Relaxed surfaces of AlMgLi4 (P3m1)

Miller indices refer to the conventional cell with roughly a = 4.7 Å, c = 5.7 Å. A slab's termination, or an adsorbate's site, needn't be the most stable one. Unless it was free, the lattice is the bulk crystal's, which may come from another functional.

A (10-11) slab (5 Al, 20 Li and 5 Mg atoms), relaxed in r2SCAN+rVV10 with the first 12 atoms held:
30
Lattice="4.6984 0 0 2.3492 7.0736 0 0 0 29.4239" pbc="T T F"
Li 4.698 4.616 12.084
Al 2.349 2.363 12.158
Li 4.698 0.178 12.279
Li 2.349 4.722 13.817
Li 2.349 0.075 13.865
Mg 4.698 2.427 13.861
Li 2.349 2.275 15.412
Al 4.698 0.022 15.486
Li 4.698 4.911 15.607
Li 4.698 2.382 17.145
Mg 2.349 0.086 17.189
Li 2.349 4.808 17.193
Li 4.698 2.341 7.123
Mg 2.349 0 7.246
Li 2.349 4.798 7.222
Al 4.698 4.686 8.823
Li 2.349 7.029 8.903
Li 2.349 2.469 8.97
Mg 2.349 4.763 10.523
Li 4.698 2.425 10.565
Li 4.698 7.029 10.575
Al 4.698 4.736 18.812
Li 2.349 6.995 18.77
Li 2.349 2.608 18.859
Li 4.698 2.434 20.369
Li 4.698 6.973 20.543
Mg 2.349 4.828 20.616
Al 2.349 2.305 21.863
Li 4.698 0.628 22.511
Li 4.698 4.114 22.488

A (10-10) slab (4 Al, 16 Li and 4 Mg atoms), relaxed in r2SCAN+rVV10 with the first 10 atoms held:
24
Lattice="4.6984 0 0 0 5.7861 0 0 0 30.5957" pbc="T T F"
Li 0 2.848 12.585
Al 0 5.75 12.585
Mg 2.349 0.996 13.942
Li 2.349 4.032 13.942
Li 0 1.765 15.298
Li 0 4.861 15.298
Li 2.349 2.848 16.654
Al 2.349 5.75 16.654
Mg 0 0.996 18.01
Li 0 4.032 18.01
Li 0 5.309 7.176
Li 2.349 2.583 8.268
Al 2.349 5.45 8.724
Mg 0 0.908 9.791
Li 0 3.934 9.852
Li 2.349 1.684 11.156
Li 2.349 4.76 11.357
Li 2.349 1.873 19.162
Li 2.349 4.875 19.393
Al 0 5.728 20.745
Li 0 2.88 20.757
Mg 2.349 1.227 21.773
Li 2.349 4.211 22.19
Li 0 0.928 23.422

A (11-20) slab (5 Al, 20 Li and 5 Mg atoms), relaxed in r2SCAN+rVV10:
30
Lattice="5.7861 0 0 0 8.1378 0 0 0 23.7168" pbc="T T F"
Li 1.476 6.704 6.998
Li 4.125 1.492 7.237
Li 2.848 4.074 7.182
Mg 1.141 1.493 7.282
Li 4.549 6.666 7.312
Al 5.73 4.053 7.399
Li 2.822 8.12 9.411
Al 5.699 8.128 9.449
Mg 1.127 5.503 9.508
Li 4.847 2.646 9.64
Li 1.82 2.788 9.629
Li 4.126 5.363 9.631
Li 3.954 1.242 11.858
Mg 0.962 1.309 11.858
Al 0.058 4.102 11.858
Li 2.937 4.055 11.858
Li 1.933 6.774 11.858
Li 4.96 6.804 11.858
Li 4.847 2.646 14.076
Li 1.82 2.788 14.088
Li 4.126 5.363 14.086
Mg 1.127 5.503 14.209
Li 2.822 8.12 14.305
Al 5.699 8.128 14.267
Al 5.73 4.053 16.317
Mg 1.141 1.493 16.435
Li 4.549 6.666 16.405
Li 4.125 1.492 16.48
Li 2.848 4.074 16.535
Li 1.476 6.704 16.719

A (0001) slab (3 Al, 12 Li and 3 Mg atoms), relaxed in r2SCAN+rVV10 with the first 8 atoms held:
18
Lattice="4.6984 0 0 -2.3492 4.0689 0 0 0 30.4944" pbc="T T F"
Li 0 0 11.762
Li 0 2.713 12.946
Li 2.349 1.356 13.775
Al 0 0 14.664
Mg 0 2.713 15.696
Li 2.349 1.356 16.465
Li 0 0 17.548
Li 0 2.713 18.732
Li 0 2.713 7.147
Li 2.349 1.356 8.194
Al 0 0 8.843
Mg 0 2.713 9.896
Li 2.349 1.356 10.791
Li 2.349 1.356 19.449
Al 0 0 20.473
Mg 0 2.713 21.499
Li 2.349 1.356 22
Li 0 0 23.272

A (01-12) slab (5 Al, 20 Li and 5 Mg atoms), relaxed in r2SCAN+rVV10 with the first 6 atoms held:
30
Lattice="4.6984 0 0 0 9.9852 0 0 0 24.0275" pbc="T T F"
Li 2.349 0.089 11.876
Li 0 1.674 11.986
Al 2.349 3.295 12.047
Mg 0 4.999 11.992
Li 0 8.283 12.055
Li 2.349 6.549 12.152
Li 0 5.296 7.057
Mg 0 8.205 7.214
Li 2.349 3.712 7.301
Li 0 1.591 7.434
Al 2.349 6.668 7.623
Li 2.349 9.708 7.652
Li 0 6.744 9.536
Mg 2.349 1.704 9.624
Al 0 9.907 9.63
Li 0 3.335 9.666
Li 2.349 4.987 9.816
Li 2.349 8.3 9.858
Mg 2.349 8.35 14.25
Li 2.349 1.664 14.286
Li 0 3.351 14.317
Li 2.349 4.987 14.341
Al 0 6.653 14.447
Li 0 9.895 14.503
Al 2.349 0.029 16.517
Li 2.349 6.787 16.478
Li 0 4.879 16.617
Li 0 8.449 16.743
Mg 0 1.492 16.849
Li 2.349 3.057 16.836

A (01-11) slab (5 Al, 20 Li and 5 Mg atoms), relaxed in r2SCAN+rVV10 with the first 14 atoms held:
30
Lattice="4.6984 0 0 -2.3492 7.0736 0 0 0 30.3288" pbc="T T F"
Mg 0 3.935 11.602
Li 2.349 5.344 12.269
Li 0 7.011 12.755
Li 0 1.686 13.184
Li 2.349 3.144 13.817
Al 0 4.652 14.414
Mg 2.349 6.276 14.93
Li 2.349 0.611 15.598
Li 0 2.278 16.084
Li 2.349 4.027 16.512
Li 0 5.484 17.145
Al 2.349 6.992 17.743
Mg 2.349 1.543 18.259
Li 0 2.952 18.926
Li 0 5.557 7.164
Mg 2.349 1.553 8.053
Al 2.349 7.035 8.113
Li 0 2.794 9.046
Li 2.349 4.617 9.391
Li 0 6.476 9.865
Li 0 0.754 10.724
Al 2.349 2.291 10.992
Li 2.349 4.661 19.472
Li 0 6.373 19.718
Li 0 0.686 20.509
Al 2.349 2.292 21.168
Mg 0 4.002 21.389
Li 0 6.895 22.48
Li 2.349 4.764 22.771
Li 0 1.819 23.065

A (21-30) slab (7 Al, 28 Li and 7 Mg atoms), relaxed in r2SCAN+rVV10 with the first 16 atoms held:
42
Lattice="5.7861 0 0 0 12.4308 0 0 0 25.0854" pbc="T T F"
Li 2.848 5.327 10.748
Al 5.75 5.327 10.748
Mg 0.996 2.664 11.261
Li 4.032 2.664 11.261
Li 1.765 0 11.774
Li 4.861 0 11.774
Li 2.848 9.767 12.286
Al 5.75 9.767 12.286
Mg 0.996 7.103 12.799
Li 4.032 7.103 12.799
Li 1.765 4.44 13.312
Li 4.861 4.44 13.312
Li 2.848 1.776 13.824
Al 5.75 1.776 13.824
Mg 0.996 11.543 14.337
Li 4.032 11.543 14.337
Li 5.547 11.567 7.218
Li 2.754 9.036 7.58
Al 5.639 8.805 7.993
Mg 1.086 6.311 8.253
Li 4.048 6.397 8.285
Li 1.679 3.417 8.63
Li 4.735 3.496 8.753
Li 2.883 0.787 9.112
Al 5.78 0.947 9.318
Mg 1.089 10.748 9.677
Li 4.128 10.615 9.759
Li 1.776 8.088 10.275
Li 4.792 7.94 10.422
Li 1.929 8.95 14.7
Li 4.9 8.818 14.833
Li 2.799 6.227 15.341
Al 5.725 6.143 15.421
Mg 1.098 3.447 15.74
Li 4.064 3.751 16.013
Li 4.758 0.849 16.334
Li 1.682 0.74 16.636
Al 5.74 10.655 16.768
Li 2.921 10.566 16.984
Mg 1.14 8.179 17.179
Li 4.127 7.788 17.352
Li 1.24 5.327 17.85

A (22-41) slab (9 Al, 36 Li and 9 Mg atoms), relaxed in r2SCAN+rVV10 with the first 20 atoms held:
54
Lattice="8.1378 0 0 4.0689 11.8083 0 0 0 24.5152" pbc="T T F"
Li 10.85 8.687 10.449
Li 5.425 9.499 10.613
Al 8.138 10.371 10.79
Mg 10.85 11.382 10.996
Li 1.356 0.327 11.149
Li 4.069 1.389 11.364
Li 6.782 2.549 11.6
Li 1.356 3.361 11.764
Al 4.069 4.233 11.941
Mg 6.782 5.244 12.147
Li 9.494 5.998 12.3
Li 4.069 7.06 12.515
Li 6.782 8.22 12.751
Li 9.494 9.032 12.916
Al 4.069 9.904 13.093
Mg 6.782 10.915 13.298
Li 9.494 11.668 13.451
Li 8.138 0.922 13.666
Li 2.713 2.082 13.902
Li 5.425 2.894 14.067
Li 1.479 4.003 7.242
Al 3.95 5.387 7.578
Mg 6.671 5.941 7.606
Li 9.533 6.8 7.644
Li 4.046 8.158 7.77
Li 6.71 9.124 8.185
Li 9.602 9.95 8.343
Al 4.112 10.89 8.618
Mg 2.649 0.165 8.713
Li 5.559 0.89 8.685
Li 8.243 1.879 9.087
Li 2.877 3.092 9.434
Li 5.512 3.864 9.419
Al 8.194 4.673 9.655
Mg 2.648 5.792 9.957
Li 5.368 6.569 10.021
Li 8.142 7.516 10.178
Al 8.112 3.745 14.293
Mg 2.659 4.81 14.454
Li 5.351 5.503 14.472
Li 8.081 6.589 14.806
Li 10.669 7.787 15.04
Li 5.497 8.404 15.147
Al 8.146 9.481 15.288
Mg 10.795 10.526 15.627
Li 5.575 10.989 15.903
Li 4.126 0.469 16.048
Li 6.698 1.798 16.175
Li 1.476 2.383 16.298
Al 4.126 3.4 16.42
Mg 6.724 4.619 16.73
Li 9.651 5.045 17.013
Li 4.277 6.174 17.063
Li 7.533 7.733 17.346

A (11-23) slab (7 Al, 28 Li and 7 Mg atoms), relaxed in r2SCAN+rVV10 with the first 18 atoms held:
42
Lattice="8.1378 0 0 4.0689 9.1185 0 0 0 24.1791" pbc="T T F"
Li 4.069 7.295 10.141
Li 1.356 1.269 10.206
Mg 2.713 4.303 10.2
Li 5.425 4.791 10.794
Al 4.069 1.833 10.893
Li 6.782 8.046 11.056
Li 8.138 5.479 11.632
Mg 6.782 2.488 11.691
Li 9.494 8.571 11.697
Li 1.356 2.976 12.285
Al 8.138 0.017 12.384
Li 10.85 6.23 12.547
Li 4.069 3.663 13.123
Mg 2.713 0.672 13.182
Li 5.425 6.756 13.187
Li 5.425 1.16 13.776
Al 8.138 7.32 13.875
Li 6.782 4.414 14.038
Li 7.688 1.943 7.208
Li 9.427 5.017 7.251
Mg 10.528 7.943 7.302
Li 5.272 8.343 7.615
Li 2.597 2.561 8.044
Al 3.946 5.606 7.993
Mg 6.744 5.989 8.486
Li 5.367 3.17 8.677
Li 8.114 9.084 8.717
Al 8.134 3.664 9.427
Li 9.419 6.56 9.484
Li 6.777 0.722 9.571
Li 8.151 1.785 14.503
Li 9.55 5.034 14.567
Mg 10.856 7.905 14.767
Al 4.19 5.465 15.274
Li 5.496 8.356 15.301
Li 2.673 2.791 15.667
Li 8.333 9.004 16.101
Li 5.562 3.203 16.318
Mg 6.932 6.014 16.257
Al 8.305 3.57 16.496
Li 10.134 5.778 17.116
Li 7.607 0.906 17.151

A (11-21) slab (5 Al, 20 Li and 5 Mg atoms), relaxed in r2SCAN+rVV10 with the first 11 atoms held:
30
Lattice="7.4534 0 0 3.0109 6.8182 0 0 0 24.8915" pbc="T T F"
Li 5.222 3.402 10.756
Li 7.622 1.729 11.202
Li 5.303 6.693 11.513
Al 7.475 4.87 11.848
Mg 2.303 3.119 12.236
Li 4.381 1.236 12.525
Li 9.714 6.329 12.933
Li 4.66 4.655 13.378
Li 6.784 2.802 13.69
Al 1.502 0.979 14.025
Mg 6.795 6.046 14.413
Li 3.71 0.714 7.191
Al 9.1 6.068 7.747
Mg 3.643 4.139 7.903
Li 5.947 2.173 8.087
Li 0.899 0.502 8.59
Li 6.232 5.488 9.08
Li 8.382 3.748 9.27
Al 3.047 1.956 9.687
Mg 5.27 0.258 10.151
Li 2.908 5.187 10.417
Li 8.844 4.157 14.645
Li 3.709 2.443 15.119
Li 6.092 0.938 15.592
Li 3.796 5.623 15.786
Al 6.082 3.897 16.114
Mg 8.398 2.222 16.645
Li 5.902 6.81 17.021
Li 8.39 5.149 17.256
Li 3.931 3.279 17.783

A (21-31) slab (7 Al, 28 Li and 7 Mg atoms), relaxed in r2SCAN+rVV10 with the first 18 atoms held:
42
Lattice="7.4534 0 0 0.0492 9.985 0 0 0 24.0374" pbc="T T F"
Li 3.741 8.301 10.133
Li 3.773 1.693 10.154
Mg 3.784 5.017 10.152
Li 5.862 3.241 10.845
Li 6.141 6.765 10.932
Al 5.994 9.972 10.878
Li 0.73 1.647 11.619
Li 0.812 5.023 11.64
Mg 0.822 8.347 11.639
Li 2.9 6.572 12.331
Li 3.13 0.11 12.418
Al 2.983 3.317 12.364
Mg 5.265 1.693 13.125
Li 5.222 4.978 13.105
Li 5.303 8.354 13.127
Li 7.392 9.903 13.818
Li 0.168 3.441 13.905
Al 7.475 6.648 13.851
Li 2.121 1.669 7.146
Li 2.093 4.88 7.315
Mg 2.098 8.413 7.421
Li 4.382 6.45 7.765
Li 4.462 0.179 7.917
Al 4.371 3.301 8.001
Mg 6.721 1.764 8.559
Li 6.701 4.897 8.62
Li 6.798 8.346 8.703
Li 1.368 0.095 9.524
Al 1.445 6.563 9.456
Li 1.636 3.364 9.574
Li 2.31 1.563 14.51
Mg 2.401 5.047 14.568
Li 2.274 8.33 14.645
Al 4.634 9.923 15.281
Li 4.659 6.957 15.371
Li 4.242 3.014 15.712
Li 6.809 5.031 16.081
Mg 7.007 8.431 16.146
Li 6.794 1.518 16.204
Al 1.467 3.264 16.498
Li 2.324 0.459 17.01
Li 1.823 6.23 17.082

A (10-10) slab (4 Al, 16 Li and 4 Mg atoms), relaxed in r2SCAN+rVV10 with the first 8 atoms held:
24
Lattice="4.6984 0 0 0 5.7861 0 0 0 29.2394" pbc="T T F"
Li 0 2.848 12.585
Al 0 5.75 12.585
Mg 2.349 0.996 13.942
Li 2.349 4.032 13.942
Li 0 1.765 15.298
Li 0 4.861 15.298
Li 2.349 2.848 16.654
Al 2.349 5.75 16.654
Li 0 1.181 7.006
Li 0 4.283 7.439
Li 2.349 2.71 8.51
Al 2.349 5.619 8.485
Mg 0 0.982 9.797
Li 0 4.007 10.045
Li 2.349 1.78 11.22
Li 2.349 4.894 11.24
Mg 0 0.939 18.044
Li 0 3.967 18.008
Li 2.349 1.856 19.239
Li 2.349 4.852 19.353
Li 0 2.786 20.757
Al 0 5.655 20.763
Mg 2.349 1.113 21.824
Li 2.349 4.107 21.999
